Relaxed surfaces of Al2TeGe (I-42d)

Miller indices refer to the conventional cell with roughly a = 6.0 Å, c = 11.6 Å. A slab's termination, or an adsorbate's site, needn't be the most stable one. Unless it was free, the lattice is the bulk crystal's, which may come from another functional.

A (110) slab (12 Al, 6 Ge and 6 Te atoms), relaxed in r2SCAN+rVV10:
24
Lattice="7.3041 0 0 -2.4365 6.8857 0 0 0 25.1633" pbc="T T F"
Ge -2.241 6.882 6.885
Te 2.398 3.412 7.217
Al 3.005 5.948 7.757
Al 0.013 2.231 7.905
Al -1.432 5.957 9.047
Te 3.57 0.042 9.421
Al 3.639 2.78 9.549
Ge 5.968 3.531 9.452
Al -0.005 2.813 11.399
Te 7.234 0.06 11.464
Ge 2.35 3.475 11.511
Al 2.268 5.912 11.735
Al 3.486 2.47 13.429
Ge 3.569 0.032 13.652
Te 6.015 3.503 13.7
Al -1.224 6.256 13.765
Al 2.421 6.222 15.615
Ge 7.186 0.088 15.712
Te 2.352 3.485 15.742
Al -0.214 2.514 16.116
Al -1.206 5.674 17.259
Al 4.223 2.505 17.406
Te 1.18 6.855 17.947
Ge -1.023 3.439 18.278

A (102) slab (20 Al, 10 Ge and 10 Te atoms), relaxed in r2SCAN+rVV10:
40
Lattice="5.9626 0 0 0 16.8672 0 0 0 23.0565" pbc="T T F"
Ge 0.273 4.295 6.923
Ge 0.119 8.497 6.892
Te 0.016 0.039 7.224
Te 5.924 12.65 7.21
Al 5.089 6.396 7.652
Al 4.919 2.475 7.775
Al 4.694 10.234 7.89
Al 4.609 14.767 7.998
Al 1.293 8.594 9.054
Al 1.043 4.286 9.29
Te 2.884 6.338 9.347
Ge 2.814 10.5 9.403
Al 1.594 12.608 9.383
Te 2.856 2.144 9.458
Ge 2.768 14.753 9.508
Al 1.363 16.743 9.618
Al 4.339 14.919 11.424
Al 4.641 2.11 11.528
Ge 5.865 4.233 11.475
Te 5.857 8.442 11.51
Al 4.06 10.543 11.528
Te 5.857 12.644 11.547
Al 4.339 6.167 11.633
Ge 5.865 16.853 11.582
Al 1.363 4.344 13.438
Ge 2.768 6.333 13.549
Te 2.856 2.075 13.598
Al 1.594 8.478 13.673
Ge 2.814 10.586 13.653
Te 2.884 14.748 13.71
Al 1.043 16.8 13.767
Al 1.293 12.492 14.002
Al 4.609 6.319 15.059
Al 4.694 10.852 15.166
Al 4.919 1.744 15.281
Al 5.089 14.69 15.404
Te 0.016 4.18 15.832
Te 5.924 8.436 15.846
Ge 0.273 16.791 16.133
Ge 0.119 12.59 16.164

A (101) slab (24 Al, 12 Ge and 12 Te atoms), relaxed in r2SCAN+rVV10 with the first 22 atoms held:
48
Lattice="5.9626 0 0 0 13.3358 0 0 0 30.2603" pbc="T T F"
Al 1.491 6.117 11.567
Al 4.472 12.785 11.567
Te 2.981 4.002 12.463
Te 0 10.67 12.463
Al 1.234 2.002 13.13
Al 4.215 8.67 13.13
Te 2.981 0.001 13.797
Te 0 6.669 13.797
Al 4.472 4.554 14.693
Al 1.491 11.222 14.693
Ge 0 2.669 15.13
Ge 2.981 9.337 15.13
Al 4.729 0.669 15.797
Al 1.747 7.337 15.797
Ge 2.981 5.336 16.464
Ge 0 12.004 16.464
Al 1.491 3.451 16.901
Al 4.472 10.119 16.901
Te 2.981 1.336 17.797
Te 0 8.004 17.797
Al 4.215 6.004 18.464
Al 1.234 12.672 18.464
Te 0.2 13.241 7.03
Te 3.144 2.742 8.317
Te 5.933 9.165 8.322
Al 4.79 11.575 8.367
Al 2.321 5.282 8.699
Al 1.509 0.679 9.187
Al 4.418 7.127 9.387
Ge 0.054 5.293 9.736
Ge 2.901 12.032 9.805
Al 4.785 3.221 10.348
Al 1.651 9.956 10.337
Ge 0.079 1.276 11.117
Ge 2.939 8.019 11.146
Te 2.991 10.644 19.089
Te 0.022 4.01 19.182
Al 1.44 8.595 20.049
Al 4.364 1.959 20.147
Ge 5.861 0.029 20.427
Ge 2.915 6.628 20.502
Al 2.124 4.302 20.963
Al 4.635 11.358 21.206
Al 4.684 7.871 21.657
Al 1.83 0.625 21.799
Ge 0.32 9.632 22.008
Ge 3.248 2.606 22.273
Te 2.68 11.744 22.961

A (101) slab (24 Al, 12 Ge and 12 Te atoms), relaxed in r2SCAN+rVV10 with the first 22 atoms held:
48
Lattice="5.9626 0 0 0 13.3358 0 0 0 30.2603" pbc="T T F"
Al 1.491 6.117 11.567
Al 4.472 12.785 11.567
Te 2.981 4.002 12.463
Te 0 10.67 12.463
Al 1.234 2.002 13.13
Al 4.215 8.67 13.13
Te 2.981 0.001 13.797
Te 0 6.669 13.797
Al 4.472 4.554 14.693
Al 1.491 11.222 14.693
Ge 0 2.669 15.13
Ge 2.981 9.337 15.13
Al 4.729 0.669 15.797
Al 1.747 7.337 15.797
Ge 2.981 5.336 16.464
Ge 0 12.004 16.464
Al 1.491 3.451 16.901
Al 4.472 10.119 16.901
Te 2.981 1.336 17.797
Te 0 8.004 17.797
Al 4.215 6.004 18.464
Al 1.234 12.672 18.464
Te 0.192 13.247 7.033
Te 3.143 2.734 8.313
Te 5.934 9.168 8.323
Al 4.784 11.573 8.366
Al 2.325 5.268 8.716
Al 1.507 0.678 9.187
Al 4.423 7.131 9.395
Ge 0.052 5.289 9.732
Ge 2.899 12.033 9.806
Al 1.649 9.959 10.338
Al 4.779 3.219 10.35
Ge 0.077 1.276 11.116
Ge 2.936 8.022 11.145
Te 2.99 10.644 19.098
Te 0.019 4.006 19.179
Al 1.406 8.612 20.075
Al 4.378 1.943 20.152
Ge 5.87 0.004 20.436
Ge 2.9 6.645 20.48
Al 2.13 4.322 20.947
Al 4.669 11.311 21.226
Al 4.675 7.905 21.605
Al 1.85 0.601 21.805
Ge 0.335 9.59 22.1
Ge 3.233 2.613 22.253
Te 2.728 11.761 22.984

A (211) slab (16 Al, 8 Ge and 8 Te atoms), relaxed in r2SCAN+rVV10 with the first 13 atoms held:
32
Lattice="7.3041 0 0 0.0027 11.1559 0 0 0 24.1201" pbc="T T F"
Al 4.977 10.154 10.17
Te 6.089 5.578 10.383
Al 3.549 6.444 10.932
Te 4.87 1.594 11.034
Al 2.331 2.597 11.247
Ge 3.655 8.766 11.684
Al 1.325 9.494 11.785
Ge 2.436 4.782 12.335
Al 0.107 5.373 12.772
Te 1.218 0.797 12.985
Al 5.983 1.663 13.534
Te 0.003 7.969 13.636
Al 4.768 8.972 13.849
Ge 4.735 2.485 6.944
Te 3.955 11.027 7.712
Al 2.818 3.603 8.034
Te 2.7 6.329 8.264
Al 1.54 0.158 8.69
Ge 1.018 2.455 9.135
Al 5.968 3.061 9.073
Al 0.488 7.277 9.268
Ge 0.047 9.609 9.632
Ge 6.12 3.998 14.38
Al 3.766 4.748 14.452
Ge 4.725 0.051 14.933
Al 2.33 0.478 15.591
Te 3.879 7.162 15.649
Al 0.528 4.99 15.9
Al 1.275 7.687 16.08
Al 6.595 10.6 16.342
Te 2.491 3.209 16.356
Ge 1.365 9.973 17.319
